Relaxed structures: C2/c Cu6Sn5(001) on Fm-3m Cu(110)

2 cells of Cu6Sn5(001) on 9 of Cu(110), with [010] along [1-1-4]; the film is strained by +4.6% and −2.1% in the plane and −1.1% along its normal. The learned potential PET-MAD placed the film on the substrate, for up to three pairs of terminations. DFT then relaxed up to 6 Å on each side of the interface, with the rest of the substrate held and the rest of the film rigid, and the same atoms of each slab alone.

The interface (126 Cu and 30 Sn atoms), relaxed in r2SCAN+rVV10:
156
Lattice="2.5239 7.1388 0 -10.0957 3.5694 0 0 0 40.32" pbc="T T F"
Cu -3.782 1.783 7.422
Cu -1.258 1.783 7.422
Cu -8.83 5.352 7.422
Cu -6.306 5.352 7.422
Cu -3.782 5.352 7.422
Cu -1.258 5.352 7.422
Cu 1.266 5.352 7.422
Cu -6.306 8.921 7.422
Cu -3.782 8.921 7.422
Cu -10.092 3.568 8.557
Cu -7.568 3.568 8.557
Cu -5.044 3.568 8.557
Cu -2.52 3.568 8.557
Cu 0.004 3.568 8.557
Cu -7.568 7.137 8.557
Cu -5.044 7.137 8.557
Cu -2.52 7.137 8.557
Cu 0.004 7.137 8.557
Cu -3.781 1.785 9.855
Cu -1.257 1.785 9.855
Cu -8.829 5.354 9.855
Cu -6.305 5.354 9.855
Cu -3.781 5.354 9.855
Cu -1.257 5.354 9.855
Cu 1.267 5.354 9.855
Cu -6.305 8.924 9.855
Cu -3.781 8.924 9.855
Cu -10.094 3.569 11.09
Cu -7.57 3.569 11.09
Cu -5.046 3.569 11.09
Cu -2.523 3.569 11.09
Cu 0.001 3.569 11.09
Cu -7.57 7.139 11.09
Cu -5.046 7.139 11.09
Cu -2.523 7.139 11.09
Cu 0.001 7.139 11.09
Cu -3.786 1.785 12.328
Cu -1.262 1.785 12.328
Cu -8.834 5.354 12.328
Cu -6.31 5.354 12.328
Cu -3.786 5.354 12.328
Cu -1.262 5.354 12.328
Cu 1.262 5.354 12.328
Cu -6.31 8.924 12.328
Cu -3.786 8.923 12.328
Cu -0.002 0.007 13.592
Cu -7.567 3.568 13.581
Cu -5.051 3.571 13.597
Cu -2.524 3.566 13.598
Cu -0.005 3.571 13.588
Cu -7.575 7.144 13.588
Cu -5.043 7.133 13.592
Cu -2.528 7.136 13.594
Cu -0.005 7.141 13.588
Cu -8.834 5.365 14.835
Cu 1.255 5.363 14.84
Cu -6.311 8.926 14.845
Cu -3.794 1.785 14.853
Cu -1.265 1.787 14.87
Cu -3.787 5.335 14.87
Cu -6.314 5.363 14.851
Cu -1.277 5.353 14.858
Cu -3.786 8.918 14.862
Cu -0.004 0.01 16.115
Cu -2.531 3.539 16.137
Cu -7.575 3.574 16.063
Cu -5.075 3.562 16.122
Cu -0.011 3.581 16.094
Cu -5.036 7.144 16.104
Cu -2.538 7.132 16.111
Cu -0.01 7.144 16.095
Cu -7.57 7.163 16.106
Cu -8.844 5.397 17.305
Cu 1.261 5.369 17.336
Cu -6.296 8.933 17.349
Cu -3.818 1.77 17.363
Cu -1.244 1.757 17.435
Cu -3.813 5.313 17.372
Cu -1.302 5.333 17.366
Cu -6.325 5.392 17.357
Cu -3.791 8.934 17.418
Cu -7.566 3.656 18.512
Cu 0.055 3.646 18.602
Cu -5.041 7.08 18.601
Cu -2.64 7.071 18.587
Cu -0.066 7.071 18.572
Cu -5.095 3.616 18.651
Cu 2.481 7.096 18.656
Cu -7.589 7.201 18.683
Sn -2.475 3.448 19.106
Cu -8.905 5.301 19.723
Cu -4.054 1.584 19.865
Cu -6.36 5.459 19.913
Cu -1.395 5.554 20.065
Sn -5.988 8.938 20.058
Cu -3.879 5.511 20.193
Cu -1.571 1.213 20.365
Sn 1.147 5.399 20.496
Cu -3.704 7.925 20.836
Cu -0.165 3.194 21.043
Sn -5.418 3.421 21.246
Cu -9.813 3.696 21.496
Sn -1.385 7.301 22.013
Sn -7.866 5.463 22.073
Cu -1.425 4.686 22.42
Cu -5.167 9.794 22.402
Sn -4.989 7.004 22.937
Sn -1.264 1.865 23
Cu 0.714 3.751 23.407
Cu -3.086 8.949 23.413
Sn -3.643 3.979 23.574
Sn -7.404 9.241 23.613
Cu -3.423 1.226 24.414
Cu -7.22 6.548 24.376
Sn -7.131 3.787 24.715
Sn -0.811 5.651 24.745
Cu -5.098 5.599 25.284
Cu 1.212 7.384 25.284
Sn 0.601 2.198 25.726
Cu -4.81 2.973 25.723
Cu 1.5 4.757 25.723
Sn -3.185 7.552 25.726
Cu -2.935 4.835 26.178
Cu -6.721 10.19 26.178
Sn -2.494 2.162 26.764
Sn -6.28 7.516 26.764
Cu -0.689 4.211 27.082
Cu -4.475 9.565 27.082
Sn -5.153 4.476 27.852
Sn 1.157 6.261 27.852
Cu -8.657 7.061 28.126
Cu -2.347 8.846 28.126
Sn -8.314 4.308 28.366
Sn -2.005 6.092 28.366
Cu -6.525 6.314 29.169
Cu -0.215 8.099 29.169
Sn -0.955 2.994 29.487
Sn -4.741 8.348 29.487
Cu -0.472 0.4 30.055
Cu -4.258 5.754 30.055
Cu -8.676 5.794 30.443
Cu -2.366 7.578 30.443
Sn -4.032 3.064 30.451
Sn -7.817 8.418 30.451
Cu -8.394 3.214 30.889
Cu -2.084 4.999 30.889
Sn -6.315 4.965 31.676
Sn -0.005 6.75 31.676
Cu -6.288 2.238 31.777
Cu 0.021 4.023 31.777
Cu -4.059 1.499 32.576
Cu -7.845 6.853 32.576
Sn 0.278 1.287 32.694
Sn -3.508 6.641 32.694
Sn -2.228 3.334 33.024
Sn -6.013 8.688 33.024

The strained slab of C2/c Cu6Sn5(001) alone (36 Cu and 30 Sn atoms), relaxed in r2SCAN+rVV10:
66
Lattice="2.5239 7.1388 0 -10.0957 3.5694 0 0 0 26.88" pbc="T T F"
Sn -2.337 3.557 6.861
Sn -6.123 8.911 6.861
Cu -4.16 1.711 6.978
Cu -7.946 7.065 6.978
Cu -1.923 0.981 7.632
Cu -5.709 6.335 7.632
Cu -0.058 2.756 7.936
Sn -5.515 3.652 7.883
Sn 0.795 5.437 7.883
Cu -3.844 8.11 7.936
Cu -9.851 3.704 8.358
Cu -3.541 5.489 8.358
Sn -7.873 5.389 8.911
Sn -1.563 7.174 8.911
Cu -7.706 2.743 9.288
Cu -1.396 4.528 9.288
Sn -1.25 1.856 10.063
Sn -5.036 7.21 10.063
Cu -5.587 1.985 10.315
Cu 0.723 3.77 10.315
Sn -3.655 3.9 10.53
Sn -7.441 9.254 10.53
Cu -7.262 6.517 11.308
Cu -0.952 8.302 11.308
Sn -7.151 3.836 11.658
Sn -0.841 5.621 11.658
Cu -5.117 5.589 12.241
Cu 1.193 7.373 12.241
Sn 0.582 2.187 12.683
Cu -4.829 2.962 12.68
Cu 1.481 4.747 12.68
Sn -3.204 7.541 12.683
Cu -2.954 4.825 13.135
Cu -6.74 10.179 13.135
Sn -2.513 2.151 13.722
Sn -6.299 7.506 13.722
Cu -0.708 4.201 14.039
Cu -4.494 9.555 14.039
Sn -5.172 4.466 14.81
Sn 1.138 6.25 14.81
Cu -8.676 7.051 15.083
Cu -2.366 8.835 15.083
Sn -8.333 4.297 15.323
Sn -2.023 6.082 15.323
Cu -6.544 6.304 16.126
Cu -0.234 8.088 16.126
Sn -0.974 2.984 16.445
Sn -4.76 8.338 16.445
Cu -0.491 0.39 17.012
Cu -4.277 5.744 17.012
Sn -4.05 3.053 17.408
Cu -8.694 5.783 17.4
Cu -2.385 7.568 17.4
Sn -7.836 8.407 17.408
Cu -8.413 3.204 17.846
Cu -2.103 4.989 17.846
Sn -6.334 4.954 18.633
Sn -0.024 6.739 18.633
Cu 0.003 4.012 18.735
Cu -3.783 9.366 18.735
Cu -4.078 1.489 19.534
Cu -7.864 6.843 19.534
Sn 0.259 1.277 19.652
Sn -3.527 6.631 19.652
Sn -2.247 3.324 19.982
Sn -6.032 8.678 19.982

The interface (126 Cu and 30 Sn atoms), relaxed in r2SCAN+rVV10:
156
Lattice="2.5239 7.1388 0 -10.0957 3.5694 0 0 0 40.32" pbc="T T F"
Cu -3.782 1.783 7.285
Cu -1.258 1.783 7.285
Cu -8.83 5.352 7.285
Cu -6.306 5.352 7.285
Cu -3.782 5.352 7.285
Cu -1.258 5.352 7.285
Cu 1.266 5.352 7.285
Cu -6.306 8.921 7.285
Cu -3.782 8.921 7.285
Cu -10.092 3.568 8.421
Cu -7.568 3.568 8.421
Cu -5.044 3.568 8.421
Cu -2.52 3.568 8.421
Cu 0.004 3.568 8.421
Cu -7.568 7.137 8.421
Cu -5.044 7.137 8.421
Cu -2.52 7.137 8.421
Cu 0.004 7.137 8.421
Cu -3.781 1.785 9.718
Cu -1.257 1.785 9.718
Cu -8.829 5.354 9.718
Cu -6.305 5.354 9.718
Cu -3.781 5.354 9.718
Cu -1.257 5.354 9.718
Cu 1.267 5.354 9.718
Cu -6.305 8.924 9.718
Cu -3.781 8.924 9.718
Cu -10.094 3.569 10.953
Cu -7.57 3.569 10.953
Cu -5.046 3.569 10.953
Cu -2.523 3.569 10.953
Cu 0.001 3.569 10.953
Cu -7.57 7.139 10.953
Cu -5.046 7.139 10.953
Cu -2.523 7.139 10.953
Cu 0.001 7.139 10.953
Cu -3.786 1.785 12.191
Cu -1.262 1.785 12.191
Cu -8.834 5.354 12.191
Cu -6.31 5.354 12.191
Cu -3.786 5.354 12.191
Cu -1.262 5.354 12.191
Cu 1.262 5.354 12.191
Cu -6.31 8.924 12.191
Cu -3.786 8.923 12.191
Cu -5.056 3.578 13.445
Cu -2.514 3.565 13.449
Cu -5.051 7.14 13.449
Cu -2.514 7.13 13.425
Cu -7.581 3.581 13.453
Cu 0.005 3.568 13.476
Cu -7.571 7.139 13.476
Cu 0.004 7.127 13.467
Cu 2.522 7.139 13.468
Cu -3.786 1.794 14.68
Cu -1.261 1.776 14.721
Cu -3.781 5.34 14.671
Cu -1.243 5.326 14.747
Cu 1.273 5.343 14.742
Cu -8.843 5.366 14.745
Cu -6.314 5.37 14.732
Cu -6.31 8.93 14.73
Cu -3.787 8.936 14.679
Cu -5.043 7.143 15.944
Cu -2.518 7.119 15.863
Cu 0.001 0.001 16.011
Cu -7.576 3.602 15.95
Cu -5.06 3.597 15.955
Cu -2.5 3.566 15.963
Cu 0.018 3.556 16.044
Cu -7.564 7.131 16.024
Cu -0.011 7.115 15.978
Cu -3.797 1.812 17.135
Cu -3.785 5.317 17.144
Cu -3.78 8.982 17.14
Cu -1.231 1.756 17.222
Cu -6.34 8.942 17.242
Cu -8.79 5.329 17.307
Cu -6.289 5.367 17.314
Cu 1.238 5.356 17.265
Cu -1.247 5.3 17.377
Cu -2.582 7.213 18.208
Cu -7.486 3.456 18.437
Cu -5.01 7.239 18.384
Cu -0.051 7.263 18.45
Cu -2.532 3.425 18.457
Cu -5.009 3.532 18.526
Cu -0.011 3.418 18.622
Cu 2.496 7.089 18.624
Cu -7.558 7.232 18.589
Cu -3.639 5.35 19.556
Cu 0.86 5.376 19.69
Cu -3.631 8.916 19.834
Cu -6.164 9.039 19.884
Sn -8.387 5.128 20.08
Sn -1.419 1.594 20.336
Cu -1.582 4.346 20.488
Sn -1.725 6.972 20.475
Sn -5.568 6.56 20.719
Sn -4.254 3.509 21.348
Cu 0.449 3.445 21.407
Sn -7.903 8.989 21.864
Cu -7.522 6.23 22.415
Cu -1.153 8.285 22.518
Sn -7.138 3.506 22.598
Cu -1.834 2.824 22.669
Cu -5.575 8.19 22.759
Sn -0.85 5.397 22.861
Cu -5.271 5.503 23.178
Cu 1.035 7.394 23.235
Sn -3.29 7.32 23.739
Sn 0.496 1.963 23.769
Cu -3.128 4.622 24.07
Cu -6.886 10.001 24.103
Sn -2.993 1.947 24.908
Sn -6.801 7.202 24.859
Cu -1.016 3.821 25.13
Cu -4.802 9.175 25.13
Sn -5.353 4.025 25.409
Sn 0.956 5.81 25.409
Cu -9.011 6.606 26.179
Cu -2.701 8.39 26.179
Sn -8.903 3.877 26.497
Sn -2.594 5.662 26.497
Cu -6.874 5.686 27.087
Cu -0.564 7.471 27.087
Sn -1.175 2.285 27.529
Cu -6.586 3.06 27.526
Cu -0.276 4.844 27.526
Sn -4.961 7.639 27.529
Cu -4.711 4.922 27.981
Cu 1.599 6.707 27.981
Sn -4.219 2.287 28.566
Sn -8.005 7.641 28.566
Cu -2.463 4.282 28.894
Cu -6.249 9.636 28.894
Sn -6.909 4.511 29.698
Sn -0.599 6.296 29.698
Cu -0.308 3.607 29.886
Cu -4.094 8.961 29.886
Sn 0.016 0.879 30.095
Sn -3.77 6.233 30.095
Cu -8.261 6.453 30.899
Cu -1.951 8.238 30.899
Sn -2.652 3.142 31.407
Sn -6.438 8.496 31.407
Cu -6.033 5.887 31.823
Cu 0.277 7.672 31.823
Cu -0.309 2.333 32.211
Cu -4.095 7.687 32.211
Sn -5.717 3.106 32.306
Sn 0.592 4.891 32.306
Cu -3.864 5.11 32.517
Cu -7.65 10.464 32.517
Sn -8.152 4.858 33.144
Sn -1.842 6.642 33.144

The strained slab of C2/c Cu6Sn5(001) alone (36 Cu and 30 Sn atoms), relaxed in r2SCAN+rVV10:
66
Lattice="2.5239 7.1388 0 -10.0957 3.5694 0 0 0 26.88" pbc="T T F"
Cu -3.854 5.203 6.773
Sn -2.163 7.1 6.819
Sn -8.338 5.094 7.136
Sn -5.537 7.032 7.293
Sn -1.378 1.606 7.375
Cu -1.721 4.378 7.584
Cu -5.472 9.668 7.57
Cu 0.073 6.262 7.738
Cu 0.44 3.527 8.399
Cu -3.382 8.73 8.449
Sn -7.769 9.027 8.547
Sn -4.103 3.515 8.622
Cu -1.089 8.078 9.223
Cu -7.406 6.401 9.304
Cu -1.781 2.817 9.73
Sn -7.111 3.677 9.758
Cu -5.533 8.166 9.759
Sn -0.899 5.406 9.947
Cu -5.232 5.595 10.087
Cu 1.085 7.368 10.089
Sn 0.557 1.965 10.658
Sn -3.225 7.302 10.705
Cu -3.157 4.583 11.048
Cu -6.89 9.979 11.027
Sn -3.002 1.863 11.814
Sn -6.788 7.245 11.834
Cu -1.003 3.816 12.089
Cu -4.789 9.171 12.089
Sn -5.341 4.02 12.368
Sn 0.969 5.805 12.368
Cu -8.998 6.601 13.137
Cu -2.688 8.385 13.137
Sn -8.891 3.872 13.455
Sn -2.581 5.657 13.455
Cu -6.861 5.681 14.046
Cu -0.551 7.466 14.046
Sn -1.162 2.28 14.488
Cu -6.573 3.055 14.485
Cu -0.263 4.839 14.485
Sn -4.948 7.634 14.488
Cu -4.698 4.918 14.94
Cu 1.612 6.702 14.94
Sn -4.206 2.282 15.524
Sn -7.992 7.636 15.524
Cu -2.45 4.277 15.852
Cu -6.236 9.631 15.852
Sn -6.896 4.506 16.657
Sn -0.586 6.291 16.657
Cu -0.295 3.602 16.845
Cu -4.081 8.956 16.845
Sn 0.029 0.874 17.054
Sn -3.757 6.228 17.054
Cu -8.248 6.448 17.857
Cu -1.938 8.233 17.857
Sn -2.639 3.137 18.366
Sn -6.425 8.491 18.366
Cu -6.02 5.882 18.782
Cu 0.29 7.667 18.782
Cu -0.297 2.328 19.169
Cu -4.083 7.682 19.169
Sn -5.705 3.101 19.265
Sn 0.605 4.886 19.265
Cu -3.851 5.105 19.476
Cu -7.637 10.459 19.476
Sn -8.139 4.853 20.103
Sn -1.829 6.637 20.103

The interface (126 Cu and 30 Sn atoms), relaxed in r2SCAN+rVV10:
156
Lattice="2.5239 7.1388 0 -10.0957 3.5694 0 0 0 40.32" pbc="T T F"
Cu -3.782 1.783 7.385
Cu -1.258 1.783 7.385
Cu -8.83 5.352 7.385
Cu -6.306 5.352 7.385
Cu -3.782 5.352 7.385
Cu -1.258 5.352 7.385
Cu 1.266 5.352 7.385
Cu -6.306 8.921 7.385
Cu -3.782 8.921 7.385
Cu -10.092 3.568 8.52
Cu -7.568 3.568 8.52
Cu -5.044 3.568 8.52
Cu -2.52 3.568 8.52
Cu 0.004 3.568 8.52
Cu -7.568 7.137 8.52
Cu -5.044 7.137 8.52
Cu -2.52 7.137 8.52
Cu 0.004 7.137 8.52
Cu -3.781 1.785 9.817
Cu -1.257 1.785 9.817
Cu -8.829 5.354 9.817
Cu -6.305 5.354 9.817
Cu -3.781 5.354 9.817
Cu -1.257 5.354 9.817
Cu 1.267 5.354 9.817
Cu -6.305 8.924 9.817
Cu -3.781 8.924 9.817
Cu -10.094 3.569 11.052
Cu -7.57 3.569 11.052
Cu -5.046 3.569 11.052
Cu -2.523 3.569 11.052
Cu 0.001 3.569 11.052
Cu -7.57 7.139 11.052
Cu -5.046 7.139 11.052
Cu -2.523 7.139 11.052
Cu 0.001 7.139 11.052
Cu -3.786 1.785 12.29
Cu -1.262 1.785 12.29
Cu -8.834 5.354 12.29
Cu -6.31 5.354 12.29
Cu -3.786 5.354 12.29
Cu -1.262 5.354 12.29
Cu 1.262 5.354 12.29
Cu -6.31 8.924 12.29
Cu -3.786 8.923 12.29
Cu -2.529 3.563 13.534
Cu -2.53 7.129 13.525
Cu -7.584 3.576 13.56
Cu -5.065 3.568 13.552
Cu -0.01 3.565 13.563
Cu -7.576 7.141 13.567
Cu -0.007 7.122 13.565
Cu -5.064 7.15 13.576
Cu -7.574 10.698 13.559
Cu -3.802 1.777 14.786
Cu -1.28 1.758 14.798
Cu -3.822 5.345 14.77
Cu -1.278 5.323 14.823
Cu 1.245 5.338 14.834
Cu -8.856 5.364 14.822
Cu -6.326 5.365 14.843
Cu -3.8 8.934 14.804
Cu -6.326 8.938 14.858
Cu -2.554 3.54 16.009
Cu -2.559 7.116 15.973
Cu -0.029 3.537 16.114
Cu -7.592 3.608 16.078
Cu -5.078 3.57 16.084
Cu -7.585 7.149 16.098
Cu -0.058 7.084 16.099
Cu 2.49 7.138 16.084
Cu -5.085 7.18 16.123
Cu -3.812 5.352 17.193
Cu -3.885 1.711 17.257
Cu -1.383 1.739 17.279
Cu -8.861 5.334 17.344
Cu 1.217 5.363 17.341
Cu -3.859 8.962 17.278
Cu -1.288 5.266 17.383
Cu -6.227 5.4 17.389
Cu -6.371 8.993 17.444
Cu -2.776 3.458 18.437
Cu -2.646 7.059 18.378
Cu -0.111 0.159 18.645
Cu -7.434 3.725 18.565
Cu -7.568 6.998 18.586
Cu -0.219 3.28 18.716
Cu -0.148 7.224 18.711
Cu -5.097 7.314 18.732
Sn -5.135 2.629 19.514
Cu -4.426 5.114 19.512
Sn 1.158 5.12 19.921
Cu -8.751 5.334 19.989
Sn -1.874 4.81 20.35
Sn -6.006 9.472 20.345
Cu -2.499 7.462 20.635
Cu -6.557 4.654 20.859
Sn -1.034 1.577 21.138
Cu -0.268 6.77 21.315
Sn -4.914 6.803 21.467
Cu -4.317 4.199 21.946
Cu 1.966 6.039 22.182
Cu -8.789 4.212 22.323
Sn -7.885 6.73 22.34
Sn -4.041 1.615 22.612
Cu -2.446 6.028 22.608
Cu -2.109 3.462 22.822
Cu -5.97 8.78 22.961
Sn -6.467 3.465 23.401
Sn -0.116 5.163 23.53
Cu -0.001 2.475 23.734
Cu -3.796 7.866 23.777
Sn -3.703 5.087 24.581
Sn -7.441 10.511 24.575
Cu -7.987 5.275 24.813
Cu -1.692 7.07 24.865
Sn -2.228 1.907 25.105
Sn -6.014 7.261 25.105
Cu -5.886 4.487 25.875
Cu 0.424 6.272 25.875
Sn 0.531 3.544 26.193
Sn -3.255 8.898 26.193
Cu -3.749 3.568 26.784
Cu -7.535 8.922 26.784
Sn -8.146 3.736 27.226
Sn -1.836 5.52 27.226
Cu -7.247 6.295 27.223
Cu -0.937 8.08 27.223
Cu -1.586 2.804 27.678
Cu -5.372 8.158 27.678
Sn -4.931 5.485 28.264
Sn 1.379 7.27 28.264
Cu 0.649 2.162 28.594
Cu -3.137 7.516 28.594
Sn -3.786 2.385 29.39
Sn -7.572 7.74 29.39
Cu -7.285 5.058 29.605
Cu -0.975 6.842 29.605
Sn -0.664 4.113 29.835
Sn -4.45 9.467 29.835
Cu -5.154 4.277 30.621
Cu 1.155 6.062 30.621
Sn -9.66 4.466 30.982
Sn -3.35 6.251 30.982
Cu -2.889 3.688 31.558
Cu -6.675 9.042 31.558
Sn -2.5 1.025 32
Cu -7.311 3.773 31.979
Cu -1.001 5.558 31.979
Sn -6.286 6.379 32
Cu -0.662 2.985 32.263
Cu -4.448 8.339 32.263
Cu -8.56 5.715 32.944
Cu -2.251 7.5 32.944
Sn -5.047 2.942 33.029
Sn 1.262 4.727 33.029

The strained slab of C2/c Cu6Sn5(001) alone (36 Cu and 30 Sn atoms), relaxed in r2SCAN+rVV10:
66
Lattice="2.5239 7.1388 0 -10.0957 3.5694 0 0 0 26.88" pbc="T T F"
Sn -5.36 2.786 6.891
Sn 1.02 4.609 6.886
Sn -2.154 4.606 7.194
Sn -5.989 9.976 7.179
Cu -8.784 5.595 7.342
Cu -2.472 7.362 7.341
Cu -6.597 4.768 8.143
Cu -0.282 6.552 8.143
Sn -1.066 1.485 8.212
Sn -4.849 6.833 8.22
Cu -4.327 4.187 8.972
Cu 1.982 5.989 9.007
Sn -4.041 1.453 9.475
Cu -8.812 4.223 9.47
Cu -2.504 6.002 9.472
Sn -7.825 6.813 9.479
Cu -2.179 3.401 9.829
Cu -5.958 8.755 9.823
Sn -6.475 3.333 10.403
Sn -0.168 5.117 10.406
Cu -0.043 2.437 10.745
Cu -3.827 7.789 10.749
Sn -3.727 5.085 11.532
Sn -7.507 10.448 11.54
Cu -8.017 5.228 11.793
Cu -1.709 7.011 11.794
Sn -2.267 1.87 12.07
Sn -6.053 7.224 12.07
Cu -5.925 4.45 12.84
Cu 0.385 6.235 12.84
Sn 0.493 3.506 13.158
Sn -3.293 8.861 13.158
Cu -3.788 3.531 13.749
Cu -7.574 8.885 13.749
Sn -8.184 3.699 14.191
Sn -1.875 5.483 14.191
Cu -7.285 6.258 14.188
Cu -0.976 8.043 14.188
Cu -1.625 2.767 14.643
Cu -5.41 8.121 14.643
Sn -4.97 5.448 15.229
Sn 1.34 7.232 15.229
Cu 0.61 2.125 15.559
Cu -3.176 7.479 15.559
Sn -3.825 2.348 16.355
Sn -7.61 7.702 16.355
Cu -7.324 5.02 16.57
Cu -1.014 6.805 16.57
Sn -0.703 4.076 16.8
Sn -4.488 9.43 16.8
Cu -5.193 4.24 17.587
Cu 1.117 6.025 17.587
Sn -9.699 4.429 17.948
Sn -3.389 6.214 17.948
Cu -2.928 3.651 18.523
Cu -6.714 9.005 18.523
Cu -7.35 3.736 18.944
Cu -1.04 5.521 18.944
Sn -2.539 0.988 18.965
Sn -6.325 6.342 18.965
Cu -0.701 2.948 19.228
Cu -4.486 8.302 19.228
Cu -8.599 5.678 19.909
Cu -2.289 7.463 19.909
Sn -5.086 2.905 19.994
Sn 1.224 4.689 19.994
